Relaxed structures from a DFT study of these cases:
- a 2-atom Pt cluster on Mo(110)
- a single Pt adatom on Mo(110)
- a 3-atom Pt cluster on Mo(110)
- a 4-atom Pt cluster on Mo(110)
- a 5-atom Pt cluster on Mo(110)
- a 6-atom Pt cluster on Mo(110)

They can include metastable forms and reference structures, such as a clean host or a free molecule. Learned potentials proposed many of the starting structures, and made any amorphous part.

A slab (Mo96Pt2), relaxed in RPBE with the first 48 atoms held:
98
Lattice="10.9981 -7.7769 0 7.3321 10.3691 0 0 0 25.4533" pbc="T T F"
Mo 7.332 -5.185 2.02
Mo 10.081 -5.185 2.02
Mo 3.667 -2.592 2.02
Mo 6.416 -2.592 2.02
Mo 9.165 -2.592 2.02
Mo 11.915 -2.592 2.02
Mo 0 0 2.02
Mo 2.749 0 2.02
Mo 5.499 0 2.02
Mo 8.248 0 2.02
Mo 10.998 0 2.02
Mo 13.748 0 2.02
Mo 1.833 2.592 2.02
Mo 4.583 2.592 2.02
Mo 7.332 2.592 2.02
Mo 10.081 2.592 2.02
Mo 12.832 2.592 2.02
Mo 15.581 2.592 2.02
Mo 3.667 5.185 2.02
Mo 6.416 5.185 2.02
Mo 9.165 5.185 2.02
Mo 11.915 5.185 2.02
Mo 5.499 7.777 2.02
Mo 8.248 7.777 2.02
Mo 9.165 -6.481 4.265
Mo 5.499 -3.889 4.265
Mo 8.248 -3.889 4.265
Mo 10.998 -3.889 4.265
Mo 1.833 -1.296 4.265
Mo 4.583 -1.296 4.265
Mo 7.332 -1.296 4.265
Mo 10.081 -1.296 4.265
Mo 12.832 -1.296 4.265
Mo 0.916 1.296 4.265
Mo 3.667 1.296 4.265
Mo 6.416 1.296 4.265
Mo 9.165 1.296 4.265
Mo 11.915 1.296 4.265
Mo 14.664 1.296 4.265
Mo 2.749 3.889 4.265
Mo 5.499 3.889 4.265
Mo 8.248 3.889 4.265
Mo 10.998 3.889 4.265
Mo 13.748 3.889 4.265
Mo 4.583 6.48 4.265
Mo 7.332 6.48 4.265
Mo 10.081 6.48 4.265
Mo 6.416 9.073 4.265
Mo 7.337 -5.186 6.522
Mo 10.087 -5.188 6.518
Mo 3.663 -2.588 6.522
Mo 6.415 -2.592 6.522
Mo 9.168 -2.597 6.522
Mo 11.917 -2.586 6.52
Mo 2.745 0.004 6.518
Mo 5.494 0.001 6.522
Mo 8.234 -0.021 6.488
Mo 10.992 0.005 6.53
Mo 13.739 0.006 6.524
Mo 1.836 2.596 6.515
Mo 4.588 2.596 6.52
Mo 7.338 2.587 6.529
Mo 10.082 2.592 6.536
Mo 12.825 2.597 6.53
Mo 15.575 2.588 6.52
Mo 3.668 5.187 6.527
Mo 6.425 5.178 6.524
Mo 9.172 5.18 6.529
Mo 11.929 5.205 6.488
Mo 5.497 7.774 6.527
Mo 8.246 7.77 6.521
Mo 7.329 10.365 6.515
Mo 5.509 -3.874 8.65
Mo 7.322 -1.31 8.65
Mo 9.181 -6.492 8.662
Mo 8.251 -3.89 8.666
Mo 11.015 -3.899 8.662
Mo 1.817 -1.285 8.662
Mo 4.58 -1.295 8.666
Mo 10.069 -1.309 8.659
Mo 12.821 -1.276 8.665
Mo 9.12 1.232 8.702
Mo 0.916 1.296 8.666
Mo 3.65 1.308 8.662
Mo 6.407 1.28 8.659
Mo 11.898 1.307 8.738
Mo 14.642 1.299 8.665
Mo 2.748 3.887 8.666
Mo 5.521 3.885 8.665
Mo 8.265 3.876 8.737
Mo 13.756 3.904 8.659
Mo 11.044 3.953 8.701
Mo 4.583 6.481 8.664
Mo 7.342 6.461 8.665
Mo 10.094 6.493 8.659
Mo 6.417 9.075 8.666
Pt 10.085 2.594 10.613
Pt 10.099 2.621 12.994

A slab (Mo96Pt2), relaxed in PBEsol with the first 48 atoms held:
98
Lattice="10.8412 -7.6659 0 7.2275 10.2212 0 0 0 25.0901" pbc="T T F"
Mo 7.227 -5.111 1.991
Mo 9.938 -5.111 1.991
Mo 3.614 -2.555 1.991
Mo 6.324 -2.555 1.991
Mo 9.034 -2.555 1.991
Mo 11.745 -2.555 1.991
Mo 0 0 1.991
Mo 2.71 0 1.991
Mo 5.42 0 1.991
Mo 8.13 0 1.991
Mo 10.841 0 1.991
Mo 13.552 0 1.991
Mo 1.807 2.555 1.991
Mo 4.517 2.555 1.991
Mo 7.227 2.555 1.991
Mo 9.937 2.555 1.991
Mo 12.649 2.555 1.991
Mo 15.359 2.555 1.991
Mo 3.614 5.111 1.991
Mo 6.324 5.111 1.991
Mo 9.035 5.111 1.991
Mo 11.745 5.111 1.991
Mo 5.42 7.666 1.991
Mo 8.13 7.666 1.991
Mo 9.034 -6.388 4.205
Mo 5.42 -3.833 4.205
Mo 8.13 -3.833 4.205
Mo 10.841 -3.833 4.205
Mo 1.807 -1.277 4.205
Mo 4.517 -1.277 4.205
Mo 7.227 -1.278 4.205
Mo 9.938 -1.278 4.205
Mo 12.649 -1.277 4.205
Mo 0.903 1.277 4.205
Mo 3.614 1.277 4.205
Mo 6.324 1.277 4.205
Mo 9.034 1.277 4.205
Mo 11.745 1.277 4.205
Mo 14.455 1.277 4.205
Mo 2.71 3.833 4.205
Mo 5.42 3.833 4.205
Mo 8.13 3.833 4.205
Mo 10.841 3.833 4.205
Mo 13.552 3.833 4.205
Mo 4.517 6.388 4.205
Mo 7.227 6.388 4.205
Mo 9.938 6.388 4.205
Mo 6.324 8.944 4.205
Mo 7.232 -5.112 6.425
Mo 9.943 -5.114 6.42
Mo 3.611 -2.551 6.425
Mo 6.324 -2.555 6.423
Mo 9.037 -2.559 6.425
Mo 11.747 -2.549 6.423
Mo 2.706 0.003 6.42
Mo 5.416 0.002 6.425
Mo 8.117 -0.019 6.392
Mo 10.836 0.004 6.433
Mo 13.544 0.006 6.426
Mo 1.81 2.559 6.418
Mo 4.522 2.559 6.422
Mo 7.233 2.552 6.432
Mo 9.938 2.555 6.44
Mo 12.643 2.559 6.433
Mo 15.354 2.551 6.423
Mo 3.616 5.113 6.429
Mo 6.332 5.105 6.426
Mo 9.039 5.107 6.433
Mo 11.758 5.13 6.392
Mo 5.419 7.663 6.429
Mo 8.129 7.66 6.423
Mo 7.225 10.217 6.418
Mo 9.05 -6.399 8.538
Mo 5.431 -3.819 8.527
Mo 8.134 -3.835 8.542
Mo 10.857 -3.844 8.538
Mo 1.791 -1.267 8.538
Mo 4.514 -1.275 8.542
Mo 7.218 -1.292 8.527
Mo 9.929 -1.294 8.54
Mo 12.638 -1.258 8.542
Mo 0.903 1.278 8.543
Mo 3.598 1.289 8.538
Mo 6.312 1.264 8.539
Mo 14.433 1.28 8.542
Mo 2.71 3.832 8.542
Mo 5.442 3.83 8.542
Mo 13.564 3.847 8.54
Mo 4.517 6.388 8.541
Mo 7.237 6.369 8.542
Mo 9.947 6.404 8.539
Mo 6.325 8.944 8.542
Mo 8.983 1.206 8.569
Mo 11.724 1.291 8.615
Mo 8.15 3.818 8.615
Mo 10.892 3.905 8.569
Pt 9.942 2.556 10.431
Pt 9.957 2.581 12.764

A slab (Mo96Pt3), relaxed in r2SCAN+rVV10 with the first 48 atoms held:
99
Lattice="10.8887 -7.6995 0 7.2591 10.266 0 0 0 25.2" pbc="T T F"
Mo 7.259 -5.133 2
Mo 9.981 -5.133 2
Mo 3.63 -2.566 2
Mo 6.352 -2.566 2
Mo 9.074 -2.566 2
Mo 11.796 -2.566 2
Mo 0 0 2
Mo 2.722 0 2
Mo 5.444 0 2
Mo 8.166 0 2
Mo 10.889 0 2
Mo 13.611 0 2
Mo 1.815 2.566 2
Mo 4.537 2.566 2
Mo 7.259 2.566 2
Mo 9.981 2.566 2
Mo 12.704 2.566 2
Mo 15.426 2.566 2
Mo 3.63 5.133 2
Mo 6.352 5.133 2
Mo 9.074 5.133 2
Mo 11.796 5.133 2
Mo 5.444 7.7 2
Mo 8.166 7.7 2
Mo 9.074 -6.416 4.223
Mo 5.444 -3.85 4.223
Mo 8.166 -3.85 4.223
Mo 10.889 -3.85 4.223
Mo 1.815 -1.283 4.223
Mo 4.537 -1.283 4.223
Mo 7.259 -1.283 4.223
Mo 9.981 -1.283 4.223
Mo 12.704 -1.283 4.223
Mo 0.907 1.283 4.223
Mo 3.63 1.283 4.223
Mo 6.352 1.283 4.223
Mo 9.074 1.283 4.223
Mo 11.796 1.283 4.223
Mo 14.518 1.283 4.223
Mo 2.722 3.85 4.223
Mo 5.444 3.85 4.223
Mo 8.166 3.85 4.223
Mo 10.889 3.85 4.223
Mo 13.611 3.85 4.223
Mo 4.537 6.416 4.223
Mo 7.259 6.416 4.223
Mo 9.981 6.416 4.223
Mo 6.352 8.983 4.223
Mo 10.878 -0.003 6.448
Mo 13.597 -0.001 6.445
Mo 16.307 -0.015 6.419
Mo 1.839 2.573 6.433
Mo 4.56 2.581 6.428
Mo 7.285 2.582 6.419
Mo 9.995 2.568 6.445
Mo 12.715 2.569 6.448
Mo 3.628 5.131 6.445
Mo 6.351 5.133 6.441
Mo 9.075 5.135 6.445
Mo 8.144 7.685 6.428
Mo 10.865 7.693 6.433
Mo 7.271 -5.129 6.467
Mo 9.998 -5.141 6.473
Mo 6.335 -2.558 6.474
Mo 9.062 -2.57 6.467
Mo 11.792 -2.571 6.46
Mo 0.006 -0.003 6.482
Mo 2.722 0 6.492
Mo 5.439 0.003 6.483
Mo 8.161 -0.003 6.453
Mo 15.432 2.569 6.453
Mo 11.8 5.138 6.46
Mo 8.168 -3.851 8.588
Mo 10.921 -3.871 8.59
Mo 5.412 -3.827 8.59
Mo 9.943 -1.274 8.586
Mo 12.687 -1.281 8.587
Mo 15.39 -1.295 8.569
Mo 17.117 1.192 8.602
Mo 9.1 1.282 8.591
Mo 11.796 1.283 8.584
Mo 14.493 1.285 8.591
Mo 6.476 1.373 8.601
Mo 10.907 3.848 8.587
Mo 13.649 3.841 8.586
Mo 2.758 3.856 8.576
Mo 5.472 3.875 8.567
Mo 8.202 3.861 8.57
Mo 7.231 6.392 8.568
Mo 9.943 6.409 8.575
Mo 8.965 8.864 8.65
Mo 4.404 -1.377 8.675
Mo 7.233 -1.253 8.66
Mo 1.04 1.376 8.674
Mo 3.74 1.401 8.651
Mo 16.359 3.822 8.659
Pt 2.716 0.005 10.548
Pt 5.455 0.067 10.477
Pt 7.238 10.205 10.477

A slab (Mo96Pt3), relaxed in RPBE with the first 48 atoms held:
99
Lattice="10.9981 -7.7769 0 7.3321 10.3691 0 0 0 25.4533" pbc="T T F"
Mo 7.332 -5.185 2.02
Mo 10.081 -5.185 2.02
Mo 3.667 -2.592 2.02
Mo 6.416 -2.592 2.02
Mo 9.165 -2.592 2.02
Mo 11.915 -2.592 2.02
Mo 0 0 2.02
Mo 2.749 0 2.02
Mo 5.499 0 2.02
Mo 8.248 0 2.02
Mo 10.998 0 2.02
Mo 13.748 0 2.02
Mo 1.833 2.592 2.02
Mo 4.583 2.592 2.02
Mo 7.332 2.592 2.02
Mo 10.081 2.592 2.02
Mo 12.832 2.592 2.02
Mo 15.581 2.592 2.02
Mo 3.667 5.185 2.02
Mo 6.416 5.185 2.02
Mo 9.165 5.185 2.02
Mo 11.915 5.185 2.02
Mo 5.499 7.777 2.02
Mo 8.248 7.777 2.02
Mo 9.165 -6.481 4.265
Mo 5.499 -3.889 4.265
Mo 8.248 -3.889 4.265
Mo 10.998 -3.889 4.265
Mo 1.833 -1.296 4.265
Mo 4.583 -1.296 4.265
Mo 7.332 -1.296 4.265
Mo 10.081 -1.296 4.265
Mo 12.832 -1.296 4.265
Mo 0.916 1.296 4.265
Mo 3.667 1.296 4.265
Mo 6.416 1.296 4.265
Mo 9.165 1.296 4.265
Mo 11.915 1.296 4.265
Mo 14.664 1.296 4.265
Mo 2.749 3.889 4.265
Mo 5.499 3.889 4.265
Mo 8.248 3.889 4.265
Mo 10.998 3.889 4.265
Mo 13.748 3.889 4.265
Mo 4.583 6.48 4.265
Mo 7.332 6.48 4.265
Mo 10.081 6.48 4.265
Mo 6.416 9.073 4.265
Mo 7.345 -5.181 6.533
Mo 10.101 -5.195 6.539
Mo 6.396 -2.582 6.54
Mo 9.152 -2.596 6.533
Mo 11.91 -2.598 6.525
Mo 8.242 -0.003 6.519
Mo 10.987 -0.004 6.513
Mo 13.733 -0.002 6.51
Mo 16.47 -0.016 6.481
Mo 1.86 2.596 6.5
Mo 4.607 2.606 6.492
Mo 7.36 2.609 6.481
Mo 10.096 2.594 6.509
Mo 12.842 2.596 6.513
Mo 15.588 2.595 6.519
Mo 3.664 5.182 6.509
Mo 6.415 5.184 6.505
Mo 9.167 5.187 6.509
Mo 11.919 5.19 6.525
Mo 8.225 7.763 6.492
Mo 10.971 7.773 6.499
Mo 0.006 -0.003 6.552
Mo 2.749 0 6.562
Mo 5.493 0.003 6.552
Mo 15.548 -1.308 8.644
Mo 5.526 3.912 8.643
Mo 8.282 3.9 8.644
Mo 7.305 6.458 8.643
Mo 5.466 -3.864 8.667
Mo 8.249 -3.889 8.666
Mo 11.031 -3.912 8.667
Mo 7.308 -1.267 8.738
Mo 10.044 -1.287 8.663
Mo 12.816 -1.296 8.664
Mo 17.288 1.202 8.683
Mo 9.192 1.297 8.669
Mo 11.915 1.296 8.662
Mo 14.637 1.295 8.669
Mo 3.78 1.411 8.737
Mo 6.542 1.39 8.683
Mo 2.787 3.892 8.651
Mo 11.014 3.888 8.664
Mo 13.784 3.879 8.663
Mo 16.521 3.862 8.738
Mo 10.044 6.477 8.652
Mo 9.052 8.957 8.738
Mo 4.449 -1.386 8.764
Mo 1.05 1.386 8.765
Pt 5.54 0.06 10.6
Pt 18.282 2.536 10.6
Pt 2.745 0.004 10.67

A slab (Mo96Pt3), relaxed in PBEsol with the first 48 atoms held:
99
Lattice="10.8412 -7.6659 0 7.2275 10.2212 0 0 0 25.0901" pbc="T T F"
Mo 7.227 -5.111 1.991
Mo 9.938 -5.111 1.991
Mo 3.614 -2.555 1.991
Mo 6.324 -2.555 1.991
Mo 9.034 -2.555 1.991
Mo 11.745 -2.555 1.991
Mo 0 0 1.991
Mo 2.71 0 1.991
Mo 5.42 0 1.991
Mo 8.13 0 1.991
Mo 10.841 0 1.991
Mo 13.552 0 1.991
Mo 1.807 2.555 1.991
Mo 4.517 2.555 1.991
Mo 7.227 2.555 1.991
Mo 9.937 2.555 1.991
Mo 12.649 2.555 1.991
Mo 15.359 2.555 1.991
Mo 3.614 5.111 1.991
Mo 6.324 5.111 1.991
Mo 9.035 5.111 1.991
Mo 11.745 5.111 1.991
Mo 5.42 7.666 1.991
Mo 8.13 7.666 1.991
Mo 9.034 -6.388 4.205
Mo 5.42 -3.833 4.205
Mo 8.13 -3.833 4.205
Mo 10.841 -3.833 4.205
Mo 1.807 -1.277 4.205
Mo 4.517 -1.277 4.205
Mo 7.227 -1.278 4.205
Mo 9.938 -1.278 4.205
Mo 12.649 -1.277 4.205
Mo 0.903 1.277 4.205
Mo 3.614 1.277 4.205
Mo 6.324 1.277 4.205
Mo 9.034 1.277 4.205
Mo 11.745 1.277 4.205
Mo 14.455 1.277 4.205
Mo 2.71 3.833 4.205
Mo 5.42 3.833 4.205
Mo 8.13 3.833 4.205
Mo 10.841 3.833 4.205
Mo 13.552 3.833 4.205
Mo 4.517 6.388 4.205
Mo 7.227 6.388 4.205
Mo 9.938 6.388 4.205
Mo 6.324 8.944 4.205
Mo 7.241 -5.107 6.436
Mo 9.956 -5.12 6.443
Mo 9.021 -2.559 6.436
Mo 11.739 -2.561 6.427
Mo 6.306 -2.546 6.443
Mo 8.125 -0.003 6.422
Mo 10.831 -0.004 6.415
Mo 13.537 -0.003 6.413
Mo 16.235 -0.016 6.386
Mo 1.832 2.56 6.403
Mo 4.541 2.569 6.395
Mo 7.255 2.571 6.386
Mo 9.953 2.558 6.413
Mo 12.659 2.56 6.415
Mo 15.364 2.558 6.422
Mo 3.611 5.109 6.412
Mo 6.324 5.111 6.408
Mo 9.037 5.112 6.411
Mo 11.75 5.116 6.427
Mo 8.107 7.652 6.396
Mo 10.815 7.661 6.403
Mo 0.004 -0.003 6.456
Mo 2.71 0 6.465
Mo 5.416 0.003 6.456
Mo 10.868 -3.852 8.548
Mo 5.394 -3.814 8.548
Mo 8.131 -3.834 8.545
Mo 9.902 -1.271 8.54
Mo 12.63 -1.278 8.541
Mo 15.324 -1.288 8.523
Mo 9.068 1.277 8.549
Mo 11.745 1.278 8.538
Mo 14.421 1.278 8.549
Mo 2.744 3.843 8.53
Mo 8.166 3.844 8.522
Mo 10.86 3.833 8.541
Mo 13.587 3.827 8.54
Mo 5.447 3.859 8.524
Mo 7.201 6.362 8.523
Mo 9.905 6.379 8.531
Mo 4.375 -1.37 8.636
Mo 7.192 -1.244 8.616
Mo 17.029 1.175 8.559
Mo 1.045 1.371 8.637
Mo 3.746 1.396 8.609
Mo 6.46 1.38 8.559
Mo 16.298 3.801 8.617
Mo 8.902 8.825 8.61
Pt 5.434 0.072 10.421
Pt 7.211 10.149 10.421
Pt 2.709 0.003 10.486

A slab (Mo96Pt4), relaxed in r2SCAN+rVV10 with the first 48 atoms held:
100
Lattice="10.8887 -7.6995 0 7.2591 10.266 0 0 0 25.2" pbc="T T F"
Mo 7.259 -5.133 2
Mo 9.981 -5.133 2
Mo 3.63 -2.566 2
Mo 6.352 -2.566 2
Mo 9.074 -2.566 2
Mo 11.796 -2.566 2
Mo 0 0 2
Mo 2.722 0 2
Mo 5.444 0 2
Mo 8.166 0 2
Mo 10.889 0 2
Mo 13.611 0 2
Mo 1.815 2.566 2
Mo 4.537 2.566 2
Mo 7.259 2.566 2
Mo 9.981 2.566 2
Mo 12.704 2.566 2
Mo 15.426 2.566 2
Mo 3.63 5.133 2
Mo 6.352 5.133 2
Mo 9.074 5.133 2
Mo 11.796 5.133 2
Mo 5.444 7.7 2
Mo 8.166 7.7 2
Mo 9.074 -6.416 4.223
Mo 5.444 -3.85 4.223
Mo 8.166 -3.85 4.223
Mo 10.889 -3.85 4.223
Mo 1.815 -1.283 4.223
Mo 4.537 -1.283 4.223
Mo 7.259 -1.283 4.223
Mo 9.981 -1.283 4.223
Mo 12.704 -1.283 4.223
Mo 0.907 1.283 4.223
Mo 3.63 1.283 4.223
Mo 6.352 1.283 4.223
Mo 9.074 1.283 4.223
Mo 11.796 1.283 4.223
Mo 14.518 1.283 4.223
Mo 2.722 3.85 4.223
Mo 5.444 3.85 4.223
Mo 8.166 3.85 4.223
Mo 10.889 3.85 4.223
Mo 13.611 3.85 4.223
Mo 4.537 6.416 4.223
Mo 7.259 6.416 4.223
Mo 9.981 6.416 4.223
Mo 6.352 8.983 4.223
Mo 7.277 -5.129 6.446
Mo 3.631 -2.562 6.442
Mo 2.694 -0.012 6.426
Mo 5.416 -0.008 6.434
Mo 8.139 -0.008 6.441
Mo 18.121 2.549 6.416
Mo 15.407 2.563 6.446
Mo 3.657 5.141 6.442
Mo 6.38 5.141 6.434
Mo 9.102 5.145 6.426
Mo 11.823 5.15 6.415
Mo 8.165 7.695 6.441
Mo 9.993 -5.132 6.452
Mo 6.354 -2.562 6.451
Mo 9.088 -2.569 6.466
Mo 11.811 -2.566 6.473
Mo 10.873 0 6.473
Mo 13.596 0.003 6.465
Mo 1.822 2.569 6.478
Mo 4.541 2.57 6.494
Mo 7.255 2.563 6.494
Mo 9.975 2.564 6.478
Mo 12.693 2.566 6.451
Mo 5.441 7.696 6.451
Mo 11.667 -6.502 8.606
Mo 8.207 -3.854 8.584
Mo 5.475 -3.837 8.572
Mo 4.495 -1.29 8.573
Mo 7.216 -1.284 8.578
Mo 9.965 -1.28 8.591
Mo 12.718 -1.286 8.591
Mo 3.493 1.178 8.643
Mo 14.477 1.286 8.585
Mo 17.209 1.272 8.572
Mo 16.319 3.833 8.593
Mo 11.017 3.936 8.605
Mo 13.624 3.865 8.593
Mo 8.302 3.955 8.644
Mo 4.578 6.418 8.577
Mo 7.3 6.422 8.573
Mo 10.021 6.437 8.566
Mo 9.034 8.962 8.566
Mo 10.939 -3.887 8.656
Mo 6.217 1.177 8.67
Mo 8.96 1.186 8.675
Mo 11.747 1.319 8.657
Mo 2.836 3.946 8.674
Mo 5.579 3.954 8.67
Pt 1.825 2.483 10.488
Pt 4.557 2.547 10.539
Pt 7.244 2.583 10.539
Pt 9.975 2.648 10.487

A slab (Mo96Pt4), relaxed in r2SCAN+rVV10 with the first 48 atoms held:
100
Lattice="10.8887 -7.6995 0 7.2591 10.266 0 0 0 25.2" pbc="T T F"
Mo 7.259 -5.133 2
Mo 9.981 -5.133 2
Mo 3.63 -2.566 2
Mo 6.352 -2.566 2
Mo 9.074 -2.566 2
Mo 11.796 -2.566 2
Mo 0 0 2
Mo 2.722 0 2
Mo 5.444 0 2
Mo 8.166 0 2
Mo 10.889 0 2
Mo 13.611 0 2
Mo 1.815 2.566 2
Mo 4.537 2.566 2
Mo 7.259 2.566 2
Mo 9.981 2.566 2
Mo 12.704 2.566 2
Mo 15.426 2.566 2
Mo 3.63 5.133 2
Mo 6.352 5.133 2
Mo 9.074 5.133 2
Mo 11.796 5.133 2
Mo 5.444 7.7 2
Mo 8.166 7.7 2
Mo 9.074 -6.416 4.223
Mo 5.444 -3.85 4.223
Mo 8.166 -3.85 4.223
Mo 10.889 -3.85 4.223
Mo 1.815 -1.283 4.223
Mo 4.537 -1.283 4.223
Mo 7.259 -1.283 4.223
Mo 9.981 -1.283 4.223
Mo 12.704 -1.283 4.223
Mo 0.907 1.283 4.223
Mo 3.63 1.283 4.223
Mo 6.352 1.283 4.223
Mo 9.074 1.283 4.223
Mo 11.796 1.283 4.223
Mo 14.518 1.283 4.223
Mo 2.722 3.85 4.223
Mo 5.444 3.85 4.223
Mo 8.166 3.85 4.223
Mo 10.889 3.85 4.223
Mo 13.611 3.85 4.223
Mo 4.537 6.416 4.223
Mo 7.259 6.416 4.223
Mo 9.981 6.416 4.223
Mo 6.352 8.983 4.223
Mo 9.986 -5.137 6.442
Mo 3.642 -2.551 6.427
Mo 6.356 -2.57 6.447
Mo 5.434 -0.017 6.427
Mo 8.149 -0.016 6.433
Mo 1.818 2.574 6.448
Mo 18.142 2.561 6.448
Mo 11.805 5.155 6.433
Mo 7.265 -5.138 6.453
Mo 9.08 -2.571 6.453
Mo 11.802 -2.558 6.453
Mo 2.715 0.005 6.455
Mo 10.879 0.011 6.464
Mo 13.605 0.004 6.468
Mo 7.252 2.545 6.456
Mo 4.543 2.561 6.464
Mo 9.978 2.569 6.482
Mo 12.69 2.572 6.464
Mo 15.42 2.558 6.453
Mo 3.639 5.135 6.455
Mo 6.355 5.13 6.462
Mo 9.092 5.147 6.456
Mo 5.445 7.69 6.455
Mo 8.174 7.696 6.464
Mo 9.088 -6.426 8.585
Mo 11.772 -6.399 8.583
Mo 8.198 -3.872 8.586
Mo 10.903 -3.86 8.585
Mo 5.461 -3.827 8.573
Mo 1.811 -1.274 8.59
Mo 4.542 -1.286 8.559
Mo 7.243 -1.306 8.573
Mo 9.974 -1.294 8.584
Mo 12.69 -1.266 8.582
Mo 6.282 1.206 8.632
Mo 9.02 1.171 8.646
Mo 3.62 1.284 8.59
Mo 14.498 1.291 8.582
Mo 8.192 3.832 8.618
Mo 2.725 3.856 8.584
Mo 10.976 3.938 8.646
Mo 13.619 3.86 8.584
Mo 4.572 6.392 8.592
Mo 10.031 6.507 8.632
Mo 6.347 8.978 8.584
Mo 11.739 1.324 8.658
Mo 5.438 3.837 8.651
Mo 7.269 6.427 8.651
Pt 9.89 2.631 10.505
Pt 6.967 2.706 10.55
Pt 8.845 5.363 10.55
Pt 8.51 3.607 12.431

A slab (Mo96Pt4), relaxed in RPBE with the first 48 atoms held:
100
Lattice="10.9981 -7.7769 0 7.3321 10.3691 0 0 0 25.4533" pbc="T T F"
Mo 7.332 -5.185 2.02
Mo 10.081 -5.185 2.02
Mo 3.667 -2.592 2.02
Mo 6.416 -2.592 2.02
Mo 9.165 -2.592 2.02
Mo 11.915 -2.592 2.02
Mo 0 0 2.02
Mo 2.749 0 2.02
Mo 5.499 0 2.02
Mo 8.248 0 2.02
Mo 10.998 0 2.02
Mo 13.748 0 2.02
Mo 1.833 2.592 2.02
Mo 4.583 2.592 2.02
Mo 7.332 2.592 2.02
Mo 10.081 2.592 2.02
Mo 12.832 2.592 2.02
Mo 15.581 2.592 2.02
Mo 3.667 5.185 2.02
Mo 6.416 5.185 2.02
Mo 9.165 5.185 2.02
Mo 11.915 5.185 2.02
Mo 5.499 7.777 2.02
Mo 8.248 7.777 2.02
Mo 9.165 -6.481 4.265
Mo 5.499 -3.889 4.265
Mo 8.248 -3.889 4.265
Mo 10.998 -3.889 4.265
Mo 1.833 -1.296 4.265
Mo 4.583 -1.296 4.265
Mo 7.332 -1.296 4.265
Mo 10.081 -1.296 4.265
Mo 12.832 -1.296 4.265
Mo 0.916 1.296 4.265
Mo 3.667 1.296 4.265
Mo 6.416 1.296 4.265
Mo 9.165 1.296 4.265
Mo 11.915 1.296 4.265
Mo 14.664 1.296 4.265
Mo 2.749 3.889 4.265
Mo 5.499 3.889 4.265
Mo 8.248 3.889 4.265
Mo 10.998 3.889 4.265
Mo 13.748 3.889 4.265
Mo 4.583 6.48 4.265
Mo 7.332 6.48 4.265
Mo 10.081 6.48 4.265
Mo 6.416 9.073 4.265
Mo 7.351 -5.179 6.511
Mo 10.093 -5.184 6.516
Mo 3.668 -2.587 6.506
Mo 6.418 -2.586 6.516
Mo 9.18 -2.595 6.531
Mo 11.931 -2.593 6.538
Mo 2.72 -0.011 6.49
Mo 5.468 -0.005 6.499
Mo 8.219 -0.006 6.506
Mo 10.981 0.001 6.538
Mo 13.732 0.002 6.531
Mo 1.84 2.594 6.546
Mo 10.075 2.59 6.546
Mo 12.82 2.592 6.516
Mo 15.562 2.587 6.511
Mo 18.302 2.573 6.478
Mo 3.695 5.191 6.507
Mo 6.447 5.19 6.499
Mo 9.195 5.196 6.49
Mo 11.943 5.203 6.478
Mo 5.496 7.771 6.516
Mo 8.247 7.772 6.506
Mo 4.586 2.596 6.563
Mo 7.329 2.589 6.563
Mo 5.529 -3.875 8.647
Mo 4.54 -1.301 8.649
Mo 17.383 1.283 8.647
Mo 7.373 6.485 8.649
Mo 10.122 6.501 8.641
Mo 9.124 9.052 8.641
Mo 11.782 -6.569 8.685
Mo 8.288 -3.891 8.661
Mo 11.044 -3.925 8.733
Mo 7.289 -1.295 8.654
Mo 10.065 -1.291 8.668
Mo 12.847 -1.3 8.669
Mo 3.523 1.192 8.729
Mo 11.869 1.332 8.733
Mo 14.624 1.299 8.662
Mo 13.763 3.905 8.669
Mo 16.482 3.871 8.669
Mo 8.391 3.993 8.729
Mo 11.13 3.976 8.685
Mo 4.625 6.479 8.653
Mo 6.277 1.192 8.756
Mo 9.051 1.2 8.76
Mo 2.863 3.984 8.76
Mo 5.638 3.991 8.755
Pt 1.817 2.513 10.608
Pt 10.1 2.67 10.608
Pt 4.596 2.574 10.659
Pt 7.322 2.607 10.659
